Relaxed structures: NbSn on amorphous HfO2

The learned potential PET-MAD made the oxide and the electrode by melting and quenching. DFT then relaxed the atoms toward forces of 0.1 eV/Å.

A periodic stack of oxide and electrode (Hf42Nb27O84Sn27), relaxed in r2SCAN:
180
Lattice="10.5 0 0 0 10.5 0 0 0 27.3011" pbc="T T T"
O 8.553 3.093 0.116
Hf 3.608 5.728 0.065
Hf 5.113 0.171 0.281
O 6.646 9.246 0.79
O 0.894 2.24 0.93
Hf 6.59 7.093 0.938
O 10.345 7.774 1.115
O 5.229 5.723 1.468
O 8.661 0.78 1.59
O 3.059 4.353 1.583
O 0.265 4.725 1.557
O 2.857 6.925 1.634
O 1.529 10.009 1.644
O 4.223 9.537 1.695
Hf 9.982 9.66 1.964
O 5.684 1.17 2.051
O 8.17 6.463 2.198
Hf 1.603 3.324 2.515
Hf 10.117 6.303 2.536
Hf 2.783 8.706 2.743
O 6.15 7.737 2.869
Hf 6.483 9.726 2.881
Hf 3.963 5.544 3.043
O 8.474 8.889 3.055
O 2.614 1.777 3.395
Hf 8.759 1.942 3.354
O 0.805 7.752 3.487
O 10.205 0.334 3.629
Hf 4.605 1.792 3.634
O 10.489 3.065 3.718
O 4.914 3.838 3.695
O 2.204 4.777 4.015
O 7.645 3.427 4.11
O 3.761 7.317 4.089
O 7.495 0.632 4.162
Hf 7.702 7.191 4.236
O 4.889 10.33 4.16
O 9.287 5.727 4.351
O 2.111 9.692 4.538
Hf 1.099 1.044 5.002
O 6.134 6.141 5.111
O 6.9 8.935 5.08
Hf 0.906 8.261 5.445
O 9.49 1.797 5.512
Hf 6.043 4.011 5.492
Hf 9.275 3.97 5.533
O 9.348 8.133 5.474
Hf 8.771 10.142 5.533
O 5.365 1.987 5.574
O 2.086 2.493 5.96
Hf 2.176 4.45 6.001
Hf 4.294 7.046 6.032
Hf 5.738 10.344 6.024
O 2.243 6.914 6.237
O 0.294 10.101 6.234
O 4.194 4.913 6.271
O 0.312 4.653 6.545
O 7.656 4.17 6.62
O 4.608 8.888 6.684
O 7.515 0.073 6.99
Sn 0.644 1.037 9.306
Sn 4.623 6.926 9.387
Sn 8.026 0.313 9.458
Sn 1.996 5.035 9.644
Sn 9.427 3.492 9.88
Sn 6.948 4.939 9.921
Sn 5.094 10.329 9.994
Sn 1.671 7.963 10.083
Nb 7.298 8.001 10.186
Sn 3.604 2.526 10.688
Nb 9.654 6.346 10.9
Nb 9.86 9.302 11.008
Nb 6.549 2.299 11.143
Nb 2.061 10.382 11.559
Nb 9.334 1.407 11.942
Nb 4.104 8.425 11.891
Nb 6.236 6.601 12.107
Sn 3.526 5.479 12.245
Nb 7.284 9.871 12.218
Sn 0.57 4.141 12.301
Nb 4.708 0.708 12.786
Nb 8.035 4.037 12.782
Nb 1.176 7.202 12.897
Nb 8.746 7.515 13.041
Nb 5.343 3.538 13.327
Nb 2.139 1.899 13.394
Nb 10.143 10.09 14.044
Nb 7.211 1.27 14.223
Sn 2.473 9.479 14.185
Sn 5.675 8.853 14.338
Sn 9.927 2.474 14.536
Nb 9.739 5.425 14.563
Sn 6.844 6.051 14.783
Nb 3.742 6.769 14.791
Nb 2.047 4.254 14.892
Sn 4.391 1.509 15.489
Nb 0.817 7.288 15.532
Nb 8.331 8.591 15.499
Nb 7.642 3.596 15.948
Nb 1.539 1.205 16.057
Sn 4.761 4.465 16.188
Nb 8.719 1.216 16.753
Nb 0.202 3.959 16.905
Sn 10.43 9.477 17.104
Sn 2.981 9.207 17.168
Sn 6.534 9.941 17.22
Sn 8.838 6.208 17.278
Sn 2.383 6.003 17.646
Nb 5.97 2.221 17.793
Sn 2.825 2.934 17.962
Sn 0.386 1.4 18.748
Sn 6.421 5.129 18.657
Sn 8.564 3.178 18.834
Sn 4.679 7.53 19.111
O 5.574 1.664 19.833
O 8.23 10.444 20.543
Hf 4.098 2.696 20.848
O 5.618 9.057 20.799
O 0.007 5.35 20.947
Hf 6.41 0.319 21.134
O 2.84 4.385 21.107
O 7.387 6.647 21.141
Hf 0.924 3.625 21.246
O 4.626 6.756 21.157
O 2.345 1.933 21.418
Hf 9.918 0.144 21.461
O 10.078 2.139 21.816
O 1.329 9.89 21.771
O 5.22 3.98 22.023
Hf 9.066 6.145 22.016
O 4.584 0.971 22.194
Hf 6.133 7.731 22.245
O 9.693 8.426 22.156
Hf 3.81 5.561 22.504
O 7.051 1.614 22.644
O 8.522 4.284 22.714
Hf 2.781 0.472 22.81
Hf 1.119 8.193 22.937
O 2.073 6.43 22.964
O 6.806 9.58 23.135
Hf 6.757 3.499 23.192
O 0.877 3.699 23.263
O 9.518 0.351 23.436
O 2.924 9.069 23.581
O 4.807 7.088 23.743
O 7.775 7.14 23.675
O 10.232 6.388 23.772
Hf 9.777 2.441 23.882
Hf 8.77 8.951 24.141
O 3.295 4.449 24.178
Hf 6.438 0.681 24.508
O 2.461 1.441 24.482
O 5.376 2.508 24.624
Hf 1.294 5.228 24.602
O 0.346 8.841 24.602
O 6.891 4.759 24.759
O 7.921 2.337 24.866
O 9.782 4.165 25.125
Hf 8.601 5.964 25.244
Hf 3.881 8.245 25.255
Hf 3.534 2.886 25.458
O 5.023 9.97 25.53
O 7.936 10.247 25.463
O 2.426 6.748 25.805
O 10.444 1.775 25.876
O 8.948 7.853 25.893
O 1.929 4.004 26.26
Hf 6.733 3.658 26.412
O 0.078 5.933 26.387
O 2.264 9.245 26.408
Hf 0.487 7.957 26.512
O 4.763 4.09 26.697
O 4.908 7.243 26.742
Hf 8.665 1.067 26.85
O 6.529 1.47 26.758
O 7.491 5.606 26.98
Hf 1.565 0.534 27.098
O 3.458 1.363 27.057
Hf 10.483 3.768 27.056
O 10.162 10.043 27.173

A periodic stack of oxide and electrode (Hf42Nb27O84Sn27), relaxed in r2SCAN:
180
Lattice="10.5 0 0 0 10.5 0 0 0 27.2348" pbc="T T T"
O 7.293 8.643 0.119
O 9.826 1.518 0.261
O 9.884 7.535 0.339
Hf 8.204 0.062 0.391
Hf 5.69 2.917 0.399
O 4.59 1.139 0.598
O 7.334 1.809 1.013
Hf 2.956 7.226 0.994
O 4.334 8.828 0.959
O 1.959 0.665 1.058
O 1.496 5.58 1.151
O 4.015 3.557 1.388
O 9.706 9.89 1.604
O 7.379 6.631 1.842
Hf 6.055 8.215 1.79
O 4.574 6.524 2.006
Hf 0.17 1.303 2.062
Hf 3.309 1.765 2.15
O 6.374 3.928 2.125
O 7.045 9.931 2.201
O 9.753 3.272 2.27
Hf 10.371 8.093 2.327
O 1.873 8.303 2.278
O 1.606 2.693 2.83
O 9.766 6.12 2.816
Hf 0.668 4.616 2.853
Hf 7.848 2.806 2.96
Hf 4.643 4.773 2.968
O 3.758 0.282 3.474
O 0.89 0.128 3.636
O 9.099 1.154 3.588
O 2.685 5.042 3.687
O 4.102 2.786 3.835
O 8.87 8.349 3.804
Hf 7.899 6.376 3.868
O 6.286 7.969 3.925
O 6.618 1.555 4.034
Hf 7.691 10.146 4.143
O 8.241 4.353 4.233
O 0.796 7.716 4.354
Hf 2.328 9.437 4.453
O 5.744 5.267 4.58
O 3.375 7.646 4.878
O 0.656 4.661 4.997
Hf 4.896 1.131 5.074
Hf 2.713 3.396 5.232
Hf 10.479 0.891 5.386
Hf 1.922 6.303 5.513
Hf 5.131 8.327 5.61
O 6.256 10.077 5.552
O 1.734 1.846 5.741
O 8.759 6.503 5.697
Hf 10.003 8.189 5.825
O 3.807 9.983 5.804
O 8.986 9.997 5.77
O 9.459 2.471 6.042
O 1.025 9.688 6.009
O 4.542 2.789 6.23
Hf 9.036 4.336 6.167
O 3.2 5.011 6.395
Hf 5.402 4.879 6.577
O 5.511 6.877 6.812
O 7.238 4.292 6.931
O 0.757 7.025 6.871
Sn 3.994 10.028 8.861
Sn 10.398 3.978 9.048
Sn 9.109 0.799 9.525
Sn 4.928 5.213 9.753
Sn 5.787 1.689 9.884
Sn 1.747 0.87 10.058
Sn 8.774 7.819 10.225
Sn 7.913 4.426 10.402
Sn 0.847 5.987 10.89
Sn 2.839 3.417 11.183
Sn 3.258 8.739 11.291
Nb 0.085 2.547 11.673
Nb 7.831 1.71 12.04
Sn 6.336 7.209 11.959
Nb 5.686 3.684 12.147
Sn 9.919 9.992 12.237
Nb 3.665 5.907 12.366
Sn 5.057 0.749 12.609
Nb 9.255 7.11 13.05
Nb 1.462 7.762 13.209
Sn 8.476 4.274 13.319
Nb 2.063 0.08 13.483
Nb 0.876 4.697 13.478
Nb 7.483 10.192 13.92
Nb 4.492 8.487 13.986
Nb 3.076 2.893 14.056
Nb 9.964 1.776 14.217
Nb 5.766 5.274 14.414
Nb 6.626 2.433 14.682
Nb 3.188 5.837 14.989
Nb 10.041 9.243 15.044
Nb 4.268 0.408 15.309
Sn 7.397 7.512 15.252
Sn 0.37 6.489 15.657
Nb 2.301 8.648 15.93
Nb 1.108 3.664 16.088
Nb 1.586 0.869 16.212
Sn 8.765 3.622 16.33
Nb 6.576 10.046 16.361
Nb 9.131 0.764 16.611
Nb 4.109 2.963 16.569
Nb 4.822 7.765 16.595
Nb 6.149 4.747 17.097
Nb 2.966 5.36 17.582
Sn 6.711 1.973 17.849
Sn 8.351 6.136 18.138
Sn 0.429 9.546 18.066
Sn 3.938 10.287 18.146
Sn 8.102 8.922 18.365
Sn 2.059 2.572 18.55
Sn 0.471 5.118 18.769
Sn 5.21 6.554 19.071
Sn 2.224 7.694 19.234
Nb 4.852 3.617 19.285
O 9.508 2.005 20.265
O 7.258 9.625 20.439
O 1.917 2.092 20.589
O 4.89 1.879 20.651
Hf 8.813 4.162 20.682
Hf 7.872 1.027 20.851
O 5.169 4.41 21.168
O 5.263 7.171 21.168
Hf 3.34 0.731 21.288
O 7.356 2.926 21.359
O 8.086 5.753 21.518
O 2.483 4.863 21.718
Hf 5.939 8.976 21.798
O 1.366 10.415 21.761
Hf 0.365 1.781 21.871
O 10.364 3.835 21.889
O 10.446 6.824 22.03
O 4.132 9.599 22.03
Hf 4.104 5.81 22.268
Hf 5.549 2.815 22.425
O 6.545 0.624 22.521
O 9.143 0.73 22.473
Hf 0.965 8.58 22.523
Hf 0.971 5.312 22.881
O 2.415 7.134 22.942
O 3.806 1.803 23.015
Hf 8.54 6.755 23.198
O 6.915 8.329 23.421
O 4.53 4.234 23.61
O 9.696 8.525 23.565
O 1.083 2.071 23.779
O 9.571 5.162 23.948
Hf 7.864 0.928 24.089
O 6.882 2.68 24.108
O 4.64 6.787 24.121
O 7.022 5.435 24.192
O 1.506 9.108 24.374
O 2.007 4.576 24.503
Hf 2.965 2.785 24.616
O 9.21 2.246 24.928
Hf 2.92 7.658 24.934
Hf 8.292 4.059 25.035
O 0.944 6.699 25.154
Hf 5.279 5.226 25.346
O 8.439 7.425 25.386
Hf 6.359 8.483 25.419
O 4.409 9.111 25.472
O 2.547 0.993 25.611
Hf 10.329 8.367 25.572
O 7.05 10.459 25.648
Hf 0.43 1.446 25.756
O 9.693 10.238 25.829
O 4.49 3.365 25.968
O 1.34 3.128 26.404
Hf 1.085 5.084 26.408
O 3.28 6.165 26.395
O 6.075 6.769 26.498
O 6.88 4.333 26.574
O 9.486 4.967 26.584
O 2.098 8.553 26.78
Hf 3.342 10.236 26.943
Hf 8.142 6.458 27.192

A periodic stack of oxide and electrode (Hf42Nb27O84Sn27), relaxed in r2SCAN:
180
Lattice="10.5 0 0 0 10.5 0 0 0 27.1868" pbc="T T T"
O 6.618 0.721 0.031
Hf 3.031 9.864 0.112
O 1.331 0.437 0.216
Hf 1.364 4.074 0.357
O 8.051 2.829 0.677
Hf 6.255 9.372 0.889
O 9.912 5.885 1.137
O 5.016 2.637 1.332
O 0.005 2.932 1.291
O 7.365 5.269 1.302
O 2.087 5.912 1.286
Hf 10.403 0.69 1.574
O 4.666 6.01 1.567
O 7.655 7.814 1.58
O 10.126 9.097 1.657
O 4.296 10.482 1.655
Hf 6.814 1.723 1.788
O 2.358 8.834 1.824
O 2.684 3.561 1.884
Hf 0.767 7.447 1.978
Hf 8.971 4.168 2.078
O 7.649 10.358 2.11
O 5.42 8.369 2.505
O 1.633 0.99 2.638
Hf 6.415 6.473 2.683
Hf 3.657 1.956 2.857
Hf 3.363 5.229 3.013
O 8.388 2.363 3.139
Hf 3.717 8.983 3.338
Hf 8.611 9.002 3.28
O 5.676 1.371 3.501
O 2.488 7.137 3.513
O 9.973 0.154 3.689
O 10.154 4.639 3.719
O 10.171 7.463 3.734
O 7.453 4.859 3.786
O 4.352 3.62 3.924
O 7.615 7.463 4.145
O 3.529 0.313 4.216
O 4.968 6.229 4.151
Hf 1.355 0.552 4.59
O 2.135 2.487 4.664
O 2.254 5.026 4.841
O 7.66 10.24 4.787
Hf 8.677 1.484 4.894
Hf 8.982 6.029 4.886
O 1.733 9.113 5.063
Hf 5.578 0.456 5.241
O 5.037 8.905 5.158
Hf 1.758 7.084 5.428
Hf 0.562 3.825 5.526
Hf 6.862 4.09 5.636
O 0.005 1.725 5.708
O 6.982 2.036 5.835
O 8.934 3.877 5.804
Hf 3.567 3.483 5.903
Hf 5.314 7.005 5.957
O 0.139 5.984 6.071
O 4.421 1.757 6.248
O 7.309 5.992 6.201
O 5.095 4.708 6.407
O 3.401 7.006 6.453
O 1.897 3.63 7.129
Sn 7.462 8.76 7.872
Sn 4.166 0.697 8.903
Sn 4.912 8.118 9.134
Sn 2.277 2.961 9.213
Sn 8.282 6.705 9.734
Sn 6.879 3.87 9.886
Sn 0.582 8.578 9.886
Sn 8.088 10.188 10.337
Sn 10.123 3.201 10.488
Sn 4.135 4.802 10.474
Nb 3.22 7.381 11.204
Sn 2.766 10.293 11.251
Sn 5.491 1.233 11.453
Sn 0.807 5.827 11.522
Sn 6.14 7.435 12.024
Nb 8.486 5.22 12.176
Nb 9.056 8.044 12.209
Nb 8.066 2.378 12.284
Sn 10.241 0.47 12.637
Nb 1.26 8.498 12.84
Nb 5.825 4.111 12.874
Nb 7.376 10.075 13.095
Sn 3.069 3.088 13.355
Nb 3.28 6.091 13.441
Nb 4.269 9.077 13.584
Nb 0.196 3.36 13.658
Nb 2.159 0.374 14.238
Nb 10.422 6.158 14.21
Nb 5.468 1.582 14.325
Nb 7.362 6.879 14.591
Nb 7.811 4.164 14.876
Sn 8.631 1.432 15.003
Nb 9.626 9.062 14.961
Nb 4.869 4.456 15.403
Nb 1.779 8.017 15.479
Sn 6.421 9.485 15.637
Nb 4.457 7.26 15.738
Nb 2.018 5.167 16.003
Nb 2.946 2.329 16.186
Nb 3.75 10.102 16.305
Nb 0.632 0.858 16.391
Nb 10.147 3.719 16.353
Nb 9.4 6.504 16.595
Sn 5.727 2.24 17.152
Sn 6.613 5.819 17.312
Sn 0.321 8.883 17.833
Nb 4.07 4.783 17.967
Sn 7.834 8.671 17.963
Sn 8.475 1.767 18.094
Sn 3.267 7.712 18.256
Sn 1.618 3.363 18.485
Nb 0.968 6.116 18.516
Sn 2.58 0.581 18.675
Sn 8.783 4.616 18.759
O 4.54 4.291 20.398
O 1.021 6.38 20.594
O 4.328 7.79 20.667
O 6.911 6.11 21.101
O 1.034 9.975 21.15
O 6.697 2.606 21.317
Hf 4.827 5.987 21.44
O 2.225 2.805 21.491
O 9.859 3.996 21.468
Hf 1.279 4.549 21.533
O 9.331 8.176 21.613
Hf 7.902 4.281 21.662
Hf 0.791 8.088 21.662
O 6.584 9.704 21.843
Hf 0.831 1.245 21.87
O 3.779 0.651 22.026
Hf 4.626 2.858 21.994
O 9.377 1.183 22.095
Hf 7.504 7.846 22.101
Hf 4.468 9.226 22.074
O 3.064 5.39 22.49
Hf 7.426 1.137 22.652
O 2.566 8.576 22.828
O 5.657 4.54 22.877
O 5.457 7.375 22.975
O 8.3 5.666 23.278
O 5.561 1.622 23.402
O 0.883 4.468 23.541
O 0.509 7.148 23.533
O 1.588 1.262 23.703
O 7.858 3.058 23.673
O 3.656 3.071 24.043
O 7.59 8.34 24.041
O 4.795 9.618 24.105
Hf 3.705 0.902 24.157
Hf 2.683 4.816 24.44
Hf 6.865 4.641 24.537
O 7.9 0.481 24.567
Hf 10.007 5.645 24.587
Hf 1.792 8.267 24.698
O 0.143 9.663 24.703
Hf 5.701 8.019 24.914
O 3.459 6.83 24.969
O 2.531 10.044 25.271
Hf 8.821 9.345 25.384
O 9.926 2.575 25.467
Hf 0.712 1.114 25.552
O 6.213 3.203 25.814
O 8.537 4.901 25.833
O 6.278 6.22 25.775
O 9.509 7.348 25.802
Hf 8.07 2.043 25.938
O 1.125 5.339 25.865
O 4.146 0.995 26.212
O 2.091 2.699 26.288
O 3.613 4.722 26.424
O 7.198 8.547 26.467
Hf 4.436 2.863 26.65
O 9.367 0.429 26.763
O 1.991 8.004 26.763
O 4.66 8.445 26.877
Hf 8.089 6.547 27.055
Hf 3.521 6.633 27.103

A periodic stack of oxide and electrode (Hf42Nb27O84Sn27), relaxed in r2SCAN:
180
Lattice="10.5 0 0 0 10.5 0 0 0 27.3519" pbc="T T T"
O 9.036 8.498 0.129
O 5.213 0.527 0.247
Hf 3.141 7.399 0.336
O 1.583 4.052 0.364
Hf 7.138 7.308 0.425
O 7.968 0.321 0.813
O 1.348 1.636 0.799
O 8.804 3.02 0.839
O 3.847 5.546 0.826
O 8.902 6.127 0.838
O 5.094 7.821 0.953
Hf 3.02 2.827 1.081
O 2.944 9.402 1.117
O 1.218 6.944 1.196
Hf 6.765 1.934 1.278
O 5.054 3.326 1.496
O 6.473 5.499 1.479
Hf 5.027 9.699 1.702
O 0.535 9.82 1.805
Hf 8.439 4.609 2.101
Hf 9.03 9.53 2.105
O 7.188 8.422 2.227
O 3.333 1.435 2.637
Hf 1.476 5.683 2.697
O 6.045 0.59 2.797
O 2.818 4.109 2.784
Hf 4.8 5.315 2.752
O 7.331 3.039 2.901
O 10.354 4.295 2.971
O 3.228 6.688 2.994
Hf 1.997 10.385 3.13
O 9.093 0.488 3.382
O 4.004 9.549 3.467
O 9.38 8.088 3.574
O 7.799 5.382 3.885
O 5.465 6.871 4.049
O 1.291 1.576 4.122
Hf 7.427 7.457 4.182
Hf 3.308 2.673 4.339
O 5.023 3.9 4.317
O 1.002 6.337 4.505
Hf 0.146 3.184 4.627
O 1.748 8.952 4.555
Hf 5.373 0.036 4.812
Hf 3.668 7.817 4.795
Hf 6.996 3.461 4.921
O 7.162 9.43 4.863
Hf 8.494 0.452 5.201
O 8.932 2.482 5.213
O 1.995 3.744 5.446
Hf 10.456 8.12 5.355
O 3.962 1.281 5.461
O 6.656 1.518 5.496
O 8.493 7.228 5.886
O 4.694 9.035 5.907
O 9.877 9.867 6.045
O 10.188 4.548 6.116
O 3.248 6.481 6.155
Hf 1.602 5.529 6.436
O 7.36 4.571 6.519
O 0.293 6.948 7.002
Hf 8.868 5.653 7.05
Sn 3.3 0.588 8.227
Sn 8.007 1.398 9.24
Sn 1.964 4.726 9.331
Sn 3.32 8.28 9.26
Sn 9.588 4.039 9.557
Sn 6.699 7.011 9.866
Sn 5.498 10.261 9.917
Sn 1.319 1.803 10.067
Sn 6.26 3.71 10.073
Sn 0.473 9.466 10.128
Nb 4.211 5.748 10.636
Sn 9.845 6.651 10.945
Nb 8.13 9.355 10.891
Nb 3.728 2.94 11.227
Nb 2.026 7.213 11.533
Nb 3.129 0.011 11.774
Nb 6.072 1.594 12.069
Nb 1.149 4.17 12.124
Nb 4.947 8.156 12.104
Sn 9.034 1.374 12.18
Nb 8.572 4.306 12.271
Nb 5.939 4.9 12.791
Nb 7.822 7.187 12.84
Nb 10.021 9.054 12.937
Nb 1.289 1.472 13.136
Nb 3.362 5.631 13.366
Sn 7.061 9.79 13.547
Nb 3.853 2.765 13.849
Nb 0.3 6.34 13.919
Sn 2.548 8.569 13.896
Nb 4.492 0.094 14.298
Nb 6.854 2.395 14.423
Nb 9.772 3.249 14.592
Nb 5.519 7.538 14.824
Nb 8.003 5.308 14.854
Sn 9.498 0.471 15.112
Nb 1.669 4.051 15.173
Nb 8.577 8.118 15.461
Sn 5.109 4.708 15.593
Sn 2.204 1.29 15.87
Nb 0.676 8.906 16.02
Sn 2.43 6.569 16.247
Nb 10.15 5.775 16.495
Nb 3.446 9.322 16.57
Sn 6.382 9.646 16.796
Sn 5.041 1.843 16.863
Sn 7.902 3.379 17.068
Sn 7.17 6.465 17.462
Sn 0.256 2.895 17.579
Nb 8.987 0.407 17.916
Sn 4.38 7.353 18.327
Sn 9.659 8.097 18.33
Sn 1.366 10.367 18.456
O 8.025 1.019 19.361
Sn 5.936 4.314 19.357
O 7.379 3.609 21.001
O 0.889 9.104 21.001
O 5.797 5.804 21.115
Hf 7.482 1.45 21.229
O 1.82 6.184 21.213
O 4.206 8.506 21.27
O 5.43 1.449 21.359
Hf 3.903 6.54 21.443
Hf 0.983 0.47 21.466
O 3.445 4.308 21.453
Hf 0.169 7.322 21.542
O 9.462 0.673 21.738
O 8.585 7.437 21.748
O 6.802 9.948 21.754
O 2.941 1.058 22.044
Hf 7.623 5.47 22.039
O 9.914 5.278 22.215
Hf 1.494 4.284 22.257
Hf 4.675 10.109 22.31
O 0.486 2.569 22.412
Hf 4.41 2.844 22.433
Hf 7.619 8.721 23.02
O 7.775 1.776 23.203
O 0.705 7.745 23.331
O 3.69 6.858 23.435
O 6.728 6.875 23.379
O 0.881 0.227 23.549
Hf 9.698 1.32 23.743
O 2.859 3.215 23.692
O 5.619 3.666 23.666
O 7.865 4.583 23.798
O 3.175 9.604 23.772
O 5.707 9.104 23.931
O 1.236 5.066 24.026
O 4.64 1.143 24.068
O 8.773 9.878 24.231
Hf 2.506 1.226 24.268
Hf 9.697 5.043 24.422
Hf 2.22 8.017 24.504
Hf 7.039 2.815 24.744
Hf 5.317 6.992 24.815
O 9.178 2.871 25.097
O 9.349 6.821 25.148
O 1.278 2.488 25.416
O 6.861 0.823 25.545
O 4.237 5.351 25.458
Hf 5.028 10.273 25.615
Hf 2.349 4.4 25.673
O 3.998 8.221 25.917
O 2.949 0.334 26.068
O 1.999 6.441 26.109
O 1.056 8.633 26.197
O 10.384 4.801 26.308
O 6.473 6.103 26.265
O 6.66 8.775 26.321
Hf 8.291 10.07 26.252
O 10.099 0.649 26.383
O 3.764 3.155 26.578
O 6.642 3.117 26.739
Hf 10.398 6.866 26.861
Hf 10.438 2.788 26.988
Hf 5.298 4.559 27.054
Hf 1.364 10.326 27.243

A periodic stack of oxide and electrode (Hf42Nb27O84Sn27), relaxed in r2SCAN:
180
Lattice="10.5 0 0 0 10.5 0 0 0 27.5342" pbc="T T T"
Hf 0.818 1.068 0.141
Hf 10.177 8.439 0.375
O 9.476 2.019 0.546
O 7.585 5.174 0.564
Hf 7.556 1.096 0.685
O 10.347 4.519 0.935
O 1.364 9.76 0.907
O 5.59 1.903 0.967
O 9.034 9.896 1.228
O 1.23 7.472 1.427
O 2.175 5.138 1.64
O 6.58 7.211 1.823
O 9.337 7.264 1.842
O 3.864 9.137 1.799
O 6.604 10.06 1.805
O 1.11 2.147 1.91
O 5.431 4.481 1.89
O 7.644 2.795 2.148
Hf 9.658 2.989 2.458
Hf 0.555 5.871 2.504
Hf 7.2 5.334 2.632
Hf 7.953 8.623 2.609
Hf 2.082 8.842 2.74
O 3.876 1.128 2.934
Hf 5.461 2.665 2.88
Hf 5.13 10.046 3.205
O 9.174 4.864 3.25
Hf 2.179 2.022 3.579
O 1.296 10.481 3.585
O 0.984 3.88 3.841
O 9.266 1.797 3.992
O 1.194 7.392 4.002
O 6.221 1.225 4.111
O 3.84 3.303 4.06
O 7.649 6.667 4.159
O 6.517 8.966 4.195
O 9.111 9.242 4.161
O 6.587 3.986 4.266
O 3.716 8.892 4.29
Hf 10.249 0.26 4.952
O 1.187 1.79 5.392
Hf 7.468 2.28 5.414
Hf 8.601 5.632 5.546
O 4.854 6.011 5.549
Hf 4.542 4.088 5.739
Hf 0.799 3.747 5.846
O 0.117 5.671 5.809
Hf 7.685 8.995 5.845
O 9.015 3.616 5.944
Hf 4.345 7.84 5.879
Hf 0.763 7.639 5.976
O 8.265 0.441 6.067
O 0.377 9.514 6.328
O 2.661 4.078 6.405
O 8.99 7.502 6.353
O 5.934 2.872 6.544
O 2.578 7.593 6.717
O 5.947 8.608 6.765
Sn 7.448 5.675 8.452
Sn 7.734 0.14 9.319
Sn 1.228 3.018 9.288
Sn 8.623 3.131 9.352
Sn 3.515 9.129 9.679
Sn 10.483 5.721 9.878
Sn 5.135 3.966 10.34
Sn 8.227 7.908 10.404
Sn 5.025 1.013 10.531
Sn 10.259 0.8 10.639
Sn 5.125 7.138 11.031
Nb 7.648 5.14 11.268
Sn 1.364 8.855 11.604
Nb 7.887 2.11 11.905
Sn 2.49 2.544 11.874
Nb 10.25 3.574 12.183
Nb 9.896 6.687 12.583
Sn 2.199 5.782 12.731
Nb 9.06 9.506 13.009
Sn 6.312 10.292 12.989
Nb 5.362 2.599 13.118
Nb 7.22 7.402 13.112
Nb 3.403 0.154 13.211
Nb 5.119 5.33 13.308
Nb 0.538 0.711 13.351
Nb 4.478 8.126 13.871
Sn 7.963 4.623 14.011
Nb 1.401 8.388 14.393
Nb 8.061 1.601 14.597
Nb 3.026 3.221 14.655
Nb 0.337 5.456 14.965
Sn 0.215 2.615 15.29
Nb 8.995 7.423 15.301
Nb 5.111 1.084 15.369
Nb 3.222 5.928 15.443
Nb 7.088 9.287 15.616
Nb 6.135 6.474 15.717
Nb 2.322 0.385 15.787
Nb 10.038 10.23 15.85
Nb 5.75 3.748 15.851
Nb 3.929 8.561 16.404
Nb 8.555 3.949 16.663
Nb 1.053 7.676 16.848
Nb 1.552 4.401 17.121
Sn 7.463 1.361 17.436
Sn 3.724 2.761 17.623
Sn 9.012 8.786 18.065
Sn 0.058 1.94 18.219
Sn 4.818 0.201 18.307
Sn 9.81 5.849 18.255
Sn 3.403 6.321 18.335
Sn 6.15 7.979 18.294
Sn 6.411 5.023 18.436
Sn 1.709 9.98 18.445
O 10.463 5.727 20.379
O 6.738 5.037 20.53
O 9.037 3.264 21.22
O 1.72 2.106 21.35
O 4.692 7.081 21.252
O 8.573 8.05 21.263
O 7.093 1.165 21.419
Hf 6.675 7.202 21.383
O 9.988 10.336 21.364
Hf 1.406 0.068 21.54
Hf 7.108 3.221 21.502
O 1.554 8.352 21.546
O 4.94 2.6 21.577
Hf 0.273 4.073 21.612
Hf 10.355 7.291 21.713
O 3.513 9.961 21.656
O 6.309 9.224 21.812
Hf 5.163 0.569 22.193
O 2.237 4.793 22.152
Hf 8.209 10.117 22.306
Hf 3.479 8.035 22.383
Hf 3.161 3.03 22.468
O 10.406 5.644 22.96
O 7.345 6.356 23.061
O 7.019 3.546 23.449
O 0.619 3.208 23.466
O 1.207 0.069 23.579
O 3.703 1.392 23.574
O 10.085 8.171 23.555
O 8.83 1.038 23.688
O 6.233 0.56 23.863
O 4.548 5.919 23.872
O 2.226 7.238 23.945
O 4.476 8.703 24.047
O 7.833 9.106 24.122
Hf 1.56 5.158 24.258
O 2.955 3.677 24.421
Hf 6.299 5.255 24.426
Hf 0.07 1.639 24.539
Hf 1.036 8.882 24.813
Hf 8.625 7.417 24.855
Hf 7.317 1.978 24.976
O 6.444 7.346 25.206
Hf 6.085 9.465 25.201
O 9.16 2.765 25.39
O 5.448 2.962 25.44
Hf 3.996 7.09 25.439
Hf 3.601 2.051 25.622
O 8.094 5.493 25.582
O 0.317 4.831 25.891
O 4.617 0.233 25.974
O 10.443 7.674 26.006
O 0.19 10.42 26.033
O 2.597 5.808 26.097
O 2.583 8.617 26.116
O 1.278 2.408 26.161
O 7.271 0.38 26.336
O 5.365 5.561 26.456
Hf 9.082 4.189 26.831
O 7.372 2.906 26.921
O 8.223 8.055 26.868
O 5.083 8.317 26.917
O 3.604 3.477 27.212
O 2.83 1.05 27.38
Hf 1.858 4.458 27.369
Hf 6.685 6.916 27.352
Hf 3.565 9.725 27.412
Hf 5.6 3.759 27.499
